Relaxed structures: R3m BaTiO3(11-20) on F-43m CdS(110)

1 cell of BaTiO3(11-20) on 1 of CdS(110), with [1-10-1] along [1-10]; the film is strained by +3.7% and +3.4% in the plane and −0.9% along its normal. The learned potential PET-MAD placed the film on the substrate, for up to three pairs of terminations. DFT then relaxed up to 6 Å on each side of the interface, with the rest of the substrate held and the rest of the film rigid, and the same atoms of each slab alone.

The interface (7 Ba, 11 Cd, 21 O, 11 S and 7 Ti atoms), relaxed in r2SCAN+rVV10:
57
Lattice="4.1451 0 0 0 5.862 0 0 0 56" pbc="T T F"
S 2.08 1.59 7.513
Cd 0.007 0.443 8.162
Cd 2.078 2.965 9.61
S 0.005 4.418 9.779
Cd 0.003 0.048 11.845
S 2.076 1.511 11.75
Cd 2.072 2.931 13.855
S 0 4.396 13.855
Cd 0 0 15.927
S 2.072 1.466 15.927
Cd 2.072 2.931 18
S 0 4.396 18
Cd 0 0 20.072
S 2.072 1.466 20.072
Cd 2.072 2.931 22.145
S 0 4.396 22.145
Cd 4.131 0.039 24.174
S 2.059 1.485 24.228
S 4.117 4.383 26.215
Cd 2.041 2.963 26.308
Cd 0.065 0.009 28.192
S 2.112 1.543 28.373
O 1.926 4.559 29.386
Ba 4.144 2.97 30.464
O 4.027 0.088 30.626
Ti 2.121 5.726 30.684
O 1.985 1.666 31.9
O 2.007 4.542 32.079
Ti 2.162 2.859 33.334
O 3.993 3.004 33.336
Ba 0.006 0.025 33.407
O 1.996 1.59 34.709
O 2.002 4.519 34.816
O 4.003 0.093 36.165
Ba 0.006 2.941 36.164
Ti 2.147 5.777 36.164
O 2 4.561 37.55
O 2.001 1.628 37.584
Ba 0.006 0.01 38.967
Ti 2.147 2.845 38.967
O 4.003 3.024 38.967
O 2 1.63 40.352
O 2.001 4.559 40.387
O 4.003 0.093 41.77
Ba 0.006 2.941 41.77
Ti 2.147 5.777 41.77
O 2.001 1.628 43.19
O 2 4.561 43.155
Ba 0.011 0.049 44.532
Ti 2.161 2.868 44.602
O 3.994 3.015 44.599
O 2.008 4.546 45.838
O 1.982 1.711 46.057
O 4.003 0.168 47.319
Ti 2.136 5.657 47.264
Ba 0.002 3.005 47.452
O 2.009 4.426 48.481

The strained slab of R3m BaTiO3(11-20) alone (7 Ba, 21 O and 7 Ti atoms), relaxed in r2SCAN+rVV10:
35
Lattice="4.1451 0 0 0 5.862 0 0 0 33.6" pbc="T T F"
O 2.005 4.473 7.298
Ba 4.133 3.047 8.305
O 4.001 0.178 8.484
Ti 2.128 5.695 8.526
O 1.981 1.748 9.672
O 2.006 4.574 9.948
Ba 0 0.059 11.242
Ti 2.159 2.879 11.154
O 3.993 3.027 11.156
O 1.994 1.6 12.518
O 2 4.534 12.655
O 3.999 0.114 13.997
Ba 0.003 2.962 13.996
Ti 2.144 5.797 13.996
O 1.998 1.649 15.416
O 1.997 4.582 15.382
Ba 0.003 0.031 16.799
Ti 2.144 2.866 16.799
O 3.999 3.045 16.8
O 1.997 1.651 18.185
O 1.998 4.58 18.219
O 3.999 0.114 19.603
Ba 0.003 2.962 19.602
Ti 2.144 5.797 19.602
O 1.998 1.649 21.022
O 1.997 4.582 20.988
Ba 0.007 0.069 22.364
Ti 2.158 2.888 22.434
O 3.991 3.036 22.431
O 2.005 4.567 23.67
O 1.979 1.732 23.889
Ti 2.133 5.678 25.096
O 3.999 0.189 25.151
Ba 4.144 3.026 25.284
O 2.006 4.447 26.313
